Relaxed structures: Fm-3m SrSe(100) on P63cm YInO3(10-10)

4 cells of SrSe(100) on 1 of YInO3(10-10), with [001] along [1-210]; the film is strained by +0.4% and −1.9% in the plane and +0.5% along its normal. The learned potential PET-MAD placed the film on the substrate, for up to three pairs of terminations. DFT then relaxed up to 6 Å on each side of the interface, with the rest of the substrate held and the rest of the film rigid, and the same atoms of each slab alone.

The interface (24 In, 72 O, 24 Se, 24 Sr and 24 Y atoms), relaxed in r2SCAN+rVV10:
168
Lattice="6.2753 0 0 0 12.2627 0 0 0 51.84" pbc="T T F"
O 1.78 0.902 6.821
O 4.501 7.035 6.819
O 6.059 3.372 6.876
O 0.222 9.507 6.875
In 1.829 2.915 7.03
O 2.108 4.929 7.046
In 4.45 9.046 7.029
O 4.168 11.06 7.044
Y 6.204 5.663 7.118
Y 0.073 11.796 7.118
Y 3.153 0.065 8.66
O 5.403 0.773 8.705
O 3.108 2.478 8.732
In 5.172 2.873 8.684
Y 3.123 6.197 8.66
O 0.874 6.904 8.704
O 3.17 8.61 8.729
In 1.104 9.005 8.683
O 5.02 5.004 8.809
O 1.257 11.135 8.809
O 2.168 4.977 10.377
O 4.108 11.108 10.378
In 2.075 2.879 10.548
O 6.245 3.198 10.513
In 4.2 9.011 10.546
O 0.031 9.33 10.512
Y 6.27 5.757 10.582
Y 0.006 11.888 10.582
O 2.009 0.809 10.71
O 4.267 6.94 10.709
O 5.138 0.8 12.191
O 1.138 6.931 12.191
In 5.229 2.879 12.349
O 3.138 3.226 12.35
Y 3.138 5.758 12.35
In 1.046 9.011 12.349
O 3.138 9.357 12.35
Y 3.138 11.889 12.35
O 5.316 4.981 12.5
O 0.959 11.112 12.5
Y 0 0.061 14.161
O 2.275 0.8 14.161
O 0 2.484 14.161
In 2.092 2.879 14.161
O 1.918 4.981 14.161
Y 0 6.193 14.161
O 4 6.931 14.161
O 0 8.615 14.161
In 4.183 9.011 14.161
O 4.357 11.112 14.161
O 5.316 4.981 15.822
O 0.959 11.112 15.822
In 5.229 2.879 15.973
O 3.138 3.226 15.973
Y 3.138 5.758 15.973
In 1.046 9.011 15.973
O 3.138 9.357 15.973
Y 3.138 11.889 15.973
O 5.138 0.8 16.131
O 1.138 6.931 16.131
O 2 0.8 17.625
O 4.275 6.931 17.625
In 2.092 2.879 17.784
O 0 3.226 17.784
Y 0 5.758 17.784
In 4.184 9.011 17.784
O 0 9.357 17.784
Y 0 11.889 17.784
O 2.179 4.981 17.935
O 4.097 11.112 17.935
Y 3.138 0.061 19.596
O 5.413 0.8 19.596
O 3.138 2.484 19.596
In 5.23 2.879 19.596
O 5.056 4.981 19.596
Y 3.138 6.193 19.596
O 0.862 6.931 19.596
O 3.138 8.615 19.596
In 1.046 9.011 19.596
O 1.22 11.112 19.596
O 2.179 4.981 21.256
O 4.097 11.112 21.256
In 2.092 2.879 21.407
O 0 3.226 21.407
Y 0 5.758 21.407
In 4.184 9.011 21.407
O 0 9.357 21.407
Y 0 11.889 21.407
O 2 0.8 21.566
O 4.275 6.931 21.566
O 5.14 0.815 23.049
O 1.135 6.946 23.049
In 5.237 2.889 23.233
O 3.135 3.201 23.231
Y 3.141 5.754 23.171
In 1.038 9.02 23.233
O 3.141 9.332 23.231
Y 3.134 11.885 23.171
O 5.309 4.984 23.363
O 0.966 11.115 23.363
Y 6.254 0.089 25.038
O 2.26 0.793 25.009
O 1.912 4.961 24.951
Y 0.022 6.22 25.038
O 4.015 6.924 25.009
O 4.363 11.093 24.951
O 0.02 2.521 25.051
In 2.122 2.872 25.096
O 6.255 8.653 25.051
In 4.153 9.003 25.096
Y 3.131 5.697 26.633
Y 3.144 11.829 26.633
O 5.336 5.061 26.722
O 0.939 11.193 26.722
O 4.997 0.831 26.854
In 5.234 2.943 26.861
O 3.112 3.316 26.923
O 1.278 6.962 26.854
In 1.041 9.075 26.861
O 3.163 9.447 26.922
Sr 0.071 5.984 28.875
Sr 6.204 12.116 28.875
Se 6.225 2.914 29.328
Se 0.05 9.045 29.328
Sr 3.021 2.889 29.406
Sr 3.254 9.02 29.406
Se 3.221 5.959 29.482
Se 3.054 12.09 29.482
Se 0.018 5.973 32.427
Se 6.257 12.105 32.426
Se 3.101 2.904 32.495
Sr 6.238 2.907 32.505
Sr 3.152 5.968 32.52
Sr 0.037 9.039 32.505
Se 3.173 9.035 32.495
Sr 3.123 12.1 32.52
Se 0 2.906 35.61
Sr 3.137 2.906 35.61
Sr 0 5.971 35.61
Se 3.137 5.971 35.61
Se 0 9.037 35.61
Sr 3.137 9.037 35.61
Sr 0 12.103 35.61
Se 3.137 12.103 35.61
Sr 0 2.906 38.751
Se 3.137 2.906 38.751
Se 0 5.971 38.751
Sr 3.137 5.971 38.751
Sr 0 9.037 38.751
Se 3.137 9.037 38.751
Se 0 12.103 38.751
Sr 3.137 12.103 38.751
Se 0.001 2.91 41.867
Sr 3.144 2.91 41.892
Sr 0.006 5.976 41.892
Se 3.139 5.976 41.867
Se 0.001 9.042 41.867
Sr 3.144 9.041 41.892
Sr 0.006 12.107 41.892
Se 3.139 12.107 41.867
Sr 0.002 2.91 44.936
Sr 3.139 5.976 44.936
Sr 0.002 9.042 44.936
Sr 3.139 12.107 44.936
Se 3.139 2.911 45.019
Se 0.002 5.977 45.019
Se 3.139 9.043 45.019
Se 0.002 12.108 45.019

The strained slab of Fm-3m SrSe(100) alone (24 Se and 24 Sr atoms), relaxed in r2SCAN+rVV10:
48
Lattice="6.2753 0 0 0 12.2627 0 0 0 28.8" pbc="T T F"
Sr 3.139 2.906 6.644
Se 6.273 2.906 6.563
Sr 0.001 5.97 6.645
Se 3.137 5.972 6.563
Se -0.001 9.037 6.563
Sr 3.137 9.036 6.644
Sr 0.001 12.102 6.645
Se 3.137 12.103 6.563
Sr 0 2.903 9.685
Se 3.136 2.903 9.714
Sr 3.135 5.969 9.686
Se 6.273 5.97 9.713
Se 3.136 9.036 9.713
Sr 6.272 9.034 9.685
Sr 3.137 12.1 9.686
Se 6.273 12.102 9.713
Sr 3.135 2.9 12.828
Se 6.272 2.9 12.828
Se 3.135 5.966 12.828
Sr 6.272 5.966 12.828
Sr 3.135 9.032 12.828
Se 6.272 9.032 12.828
Se 3.135 12.097 12.828
Sr 6.272 12.097 12.828
Se 3.135 2.9 15.969
Sr 6.272 2.9 15.969
Sr 3.135 5.966 15.969
Se 6.272 5.966 15.969
Se 3.135 9.032 15.969
Sr 6.272 9.032 15.969
Sr 3.135 12.097 15.969
Se 6.272 12.097 15.969
Sr 3.141 2.904 19.11
Se 6.274 2.905 19.085
Sr 0.004 5.97 19.11
Se 3.136 5.97 19.085
Sr 3.141 9.036 19.11
Se 6.274 9.036 19.085
Sr 0.004 12.101 19.11
Se 3.136 12.102 19.085
Sr -0.001 2.905 22.154
Se 3.137 2.906 22.237
Sr 3.137 5.97 22.154
Se 6.274 5.971 22.237
Sr -0.001 9.036 22.154
Se 3.137 9.037 22.237
Sr 3.137 12.102 22.154
Se 6.274 12.103 22.237

The interface (24 In, 72 O, 24 Se, 24 Sr and 24 Y atoms), relaxed in r2SCAN+rVV10:
168
Lattice="6.2753 0 0 0 12.2627 0 0 0 51.2" pbc="T T F"
O 6.052 2.427 6.537
O 1.762 4.937 6.517
O 0.228 8.56 6.533
O 4.513 11.066 6.516
O 2.142 0.913 6.678
In 1.819 2.919 6.684
O 4.137 7.045 6.677
In 4.459 9.051 6.683
Y 6.236 0.172 6.786
Y 0.041 6.306 6.787
O 5.317 5.012 8.235
O 0.959 11.144 8.235
In 5.152 2.899 8.341
Y 3.147 5.759 8.311
In 1.123 9.031 8.341
Y 3.128 11.89 8.312
O 3.095 3.286 8.384
O 3.182 9.418 8.384
O 5.113 0.788 8.581
O 1.164 6.92 8.583
O 2.005 0.805 10.03
O 4.271 6.937 10.029
In 2.071 2.882 10.201
O 6.238 3.218 10.162
Y 6.274 5.733 10.231
In 4.205 9.013 10.2
O 0.038 9.351 10.162
Y 0.001 11.864 10.231
O 2.175 4.975 10.349
O 4.102 11.105 10.35
Y 3.138 0.061 12.003
O 5.413 0.8 12.003
O 3.138 2.484 12.003
In 5.23 2.879 12.003
O 5.056 4.981 12.003
Y 3.138 6.193 12.003
O 0.862 6.931 12.003
O 3.138 8.615 12.003
In 1.046 9.011 12.003
O 1.22 11.112 12.003
O 2.179 4.981 13.664
O 4.097 11.112 13.664
In 2.092 2.879 13.815
O 0 3.226 13.815
Y 0 5.758 13.815
In 4.184 9.011 13.815
O 0 9.357 13.815
Y 0 11.889 13.815
O 2 0.8 13.974
O 4.275 6.931 13.974
O 5.138 0.8 15.467
O 1.138 6.931 15.467
In 5.229 2.879 15.626
O 3.138 3.226 15.626
Y 3.138 5.758 15.626
In 1.046 9.011 15.626
O 3.138 9.357 15.626
Y 3.138 11.889 15.626
O 5.316 4.981 15.777
O 0.959 11.112 15.777
Y 0 0.061 17.438
O 2.275 0.8 17.438
O 0 2.484 17.438
In 2.092 2.879 17.438
O 1.918 4.981 17.438
Y 0 6.193 17.438
O 4 6.931 17.438
O 0 8.615 17.438
In 4.183 9.011 17.438
O 4.357 11.112 17.438
O 5.316 4.981 19.099
O 0.959 11.112 19.099
In 5.229 2.879 19.25
O 3.138 3.226 19.25
Y 3.138 5.758 19.25
In 1.046 9.011 19.25
O 3.138 9.357 19.25
Y 3.138 11.889 19.25
O 5.138 0.8 19.408
O 1.138 6.931 19.408
O 2 0.8 20.902
O 4.275 6.931 20.902
In 2.092 2.879 21.061
O 0 3.226 21.061
Y 0 5.758 21.061
In 4.184 9.011 21.061
O 0 9.357 21.061
Y 0 11.889 21.061
O 2.179 4.981 21.212
O 4.097 11.112 21.212
Y 3.135 0.08 22.825
O 5.4 0.811 22.846
Y 3.141 6.212 22.825
O 0.876 6.943 22.846
O 3.126 2.494 22.89
In 5.228 2.888 22.887
O 5.066 4.982 22.878
O 3.15 8.625 22.89
In 1.047 9.019 22.887
O 1.209 11.114 22.878
O 2.172 4.951 24.463
O 4.104 11.082 24.463
O 0.011 3.166 24.705
Y 0.025 5.777 24.686
O 6.265 9.298 24.705
Y 6.25 11.908 24.686
O 2.012 0.785 24.806
In 2.108 2.862 24.758
O 4.263 6.917 24.806
In 4.168 8.993 24.758
O 5.044 0.776 26.326
Y 3.183 5.685 26.284
O 1.232 6.907 26.326
Y 3.092 11.816 26.284
In 5.22 2.863 26.521
O 5.305 5.006 26.542
In 1.056 8.994 26.521
O 0.97 11.137 26.542
O 3.098 3.281 26.588
O 3.178 9.412 26.588
Sr 0.04 5.955 28.555
Sr 6.236 12.086 28.555
Se 6.199 2.86 28.999
Se 0.077 8.991 28.999
Sr 2.998 2.91 29.071
Se 3.159 5.985 29.133
Sr 3.278 9.041 29.071
Se 3.117 12.117 29.133
Se 0.006 5.944 32.088
Se 6.27 12.075 32.088
Se 3.096 2.89 32.159
Sr 6.232 2.879 32.168
Sr 3.143 5.955 32.179
Sr 0.044 9.01 32.168
Se 3.18 9.022 32.159
Sr 3.133 12.086 32.179
Se 0 2.884 35.272
Sr 3.138 2.884 35.272
Sr 0 5.95 35.272
Se 3.138 5.95 35.272
Se 0 9.016 35.272
Sr 3.138 9.016 35.272
Sr 0 12.081 35.272
Se 3.138 12.081 35.272
Sr 0 2.884 38.412
Se 3.138 2.884 38.412
Se 0 5.95 38.412
Sr 3.138 5.95 38.412
Sr 0 9.016 38.412
Se 3.138 9.016 38.412
Se 0 12.081 38.412
Sr 3.138 12.081 38.412
Se 0.002 2.889 41.528
Se 3.14 5.954 41.528
Se 0.002 9.02 41.528
Se 3.14 12.086 41.528
Sr 3.144 2.888 41.554
Sr 0.007 5.954 41.554
Sr 3.144 9.02 41.554
Sr 0.007 12.085 41.554
Sr 0.003 2.889 44.597
Sr 3.14 5.955 44.597
Sr 0.003 9.02 44.597
Sr 3.14 12.086 44.597
Se 3.14 2.89 44.681
Se 0.002 5.955 44.681
Se 3.14 9.021 44.681
Se 0.002 12.087 44.681

The interface (24 In, 72 O, 24 Se, 24 Sr and 24 Y atoms), relaxed in r2SCAN+rVV10:
168
Lattice="6.2753 0 0 0 12.2627 0 0 0 51.84" pbc="T T F"
O 5.228 4.878 6.815
O 1.048 11.01 6.814
O 2.921 3.334 6.887
O 3.358 9.468 6.884
In 4.972 2.863 7.033
In 1.307 8.996 7.034
O 4.954 0.848 7.075
Y 3.131 5.629 7.129
O 1.327 6.981 7.073
Y 3.145 11.763 7.129
O 2.01 0.744 8.57
O 4.266 6.876 8.567
In 2.024 2.843 8.688
O 6.24 3.187 8.749
Y 6.27 5.746 8.676
In 4.252 8.974 8.685
O 0.037 9.319 8.749
Y 0.005 11.876 8.676
O 2.148 4.976 8.95
O 4.128 11.107 8.95
O 3.102 2.491 10.517
O 5.061 4.984 10.53
O 3.176 8.622 10.515
O 1.215 11.115 10.532
Y 3.141 0.08 10.582
O 5.41 0.811 10.552
In 5.206 2.884 10.561
Y 3.135 6.211 10.582
O 0.866 6.943 10.551
In 1.071 9.016 10.56
O 2.179 4.981 12.206
O 4.097 11.112 12.206
In 2.092 2.879 12.356
O 0 3.226 12.356
Y 0 5.758 12.356
In 4.184 9.011 12.356
O 0 9.357 12.356
Y 0 11.889 12.356
O 2 0.8 12.515
O 4.275 6.931 12.515
O 5.138 0.8 14.009
O 1.138 6.931 14.009
In 5.229 2.879 14.168
O 3.138 3.226 14.168
Y 3.138 5.758 14.168
In 1.046 9.011 14.168
O 3.138 9.357 14.168
Y 3.138 11.889 14.168
O 5.316 4.981 14.318
O 0.959 11.112 14.318
Y 0 0.061 15.979
O 2.275 0.8 15.979
O 0 2.484 15.979
In 2.092 2.879 15.979
O 1.918 4.981 15.979
Y 0 6.193 15.979
O 4 6.931 15.979
O 0 8.615 15.979
In 4.183 9.011 15.979
O 4.357 11.112 15.979
O 5.316 4.981 17.64
O 0.959 11.112 17.64
In 5.229 2.879 17.791
O 3.138 3.226 17.791
Y 3.138 5.758 17.791
In 1.046 9.011 17.791
O 3.138 9.357 17.791
Y 3.138 11.889 17.791
O 5.138 0.8 17.95
O 1.138 6.931 17.95
O 2 0.8 19.444
O 4.275 6.931 19.444
In 2.092 2.879 19.602
O 0 3.226 19.602
Y 0 5.758 19.602
In 4.184 9.011 19.602
O 0 9.357 19.602
Y 0 11.889 19.602
O 2.179 4.981 19.753
O 4.097 11.112 19.753
Y 3.138 0.061 21.414
O 5.413 0.8 21.414
O 3.138 2.484 21.414
In 5.23 2.879 21.414
O 5.056 4.981 21.414
Y 3.138 6.193 21.414
O 0.862 6.931 21.414
O 3.138 8.615 21.414
In 1.046 9.011 21.414
O 1.22 11.112 21.414
O 2.173 4.969 23.061
O 4.103 11.101 23.061
In 2.089 2.875 23.242
O 6.262 3.227 23.242
Y 6.273 5.744 23.18
In 4.186 9.006 23.242
O 0.013 9.358 23.242
Y 0.002 11.876 23.18
O 2.001 0.8 23.371
O 4.274 6.932 23.371
O 5.141 0.833 24.822
O 1.135 6.964 24.822
Y 3.122 5.75 25.047
Y 3.153 11.882 25.047
In 5.237 2.907 25.1
O 3.14 3.248 25.058
In 1.038 9.038 25.1
O 3.135 9.38 25.058
O 5.311 4.998 25.155
O 0.964 11.129 25.155
Y 0.019 0.159 26.63
Y 6.256 6.291 26.63
O 2.228 0.802 26.742
O 4.047 6.934 26.743
O 1.847 5.024 26.828
O 4.428 11.156 26.828
O 6.236 2.496 26.928
In 2.082 2.911 26.873
O 0.039 8.627 26.928
In 4.193 9.042 26.873
Sr 3.059 6.004 28.876
Sr 3.216 12.136 28.876
Se 3.068 2.949 29.341
Se 3.206 9.08 29.341
Sr 6.141 2.953 29.412
Sr 0.134 9.084 29.413
Se 6.188 6.014 29.48
Se 0.087 12.146 29.48
Se 3.118 6.012 32.431
Se 3.156 12.143 32.431
Sr 3.095 2.946 32.511
Se 6.234 2.946 32.499
Sr 6.259 6.013 32.522
Se 0.04 9.077 32.499
Sr 3.179 9.077 32.511
Sr 0.015 12.144 32.522
Sr 0 2.946 35.614
Se 3.137 2.946 35.614
Se 0 6.011 35.614
Sr 3.137 6.011 35.614
Sr 0 9.077 35.614
Se 3.137 9.077 35.614
Se 0 12.143 35.614
Sr 3.137 12.143 35.614
Se 0 2.946 38.755
Sr 3.137 2.946 38.755
Sr 0 6.011 38.755
Se 3.137 6.011 38.755
Se 0 9.077 38.755
Sr 3.137 9.077 38.755
Sr 0 12.143 38.755
Se 3.137 12.143 38.755
Sr 0.006 2.95 41.897
Se 3.139 2.95 41.871
Se 0.001 6.016 41.871
Sr 3.144 6.015 41.897
Sr 0.006 9.081 41.897
Se 3.139 9.082 41.871
Se 0.001 12.147 41.871
Sr 3.144 12.147 41.897
Sr 3.139 2.95 44.94
Sr 0.002 6.016 44.94
Sr 3.139 9.082 44.94
Sr 0.002 12.147 44.94
Se 0.002 2.951 45.023
Se 3.139 6.017 45.023
Se 0.002 9.083 45.023
Se 3.139 12.148 45.023
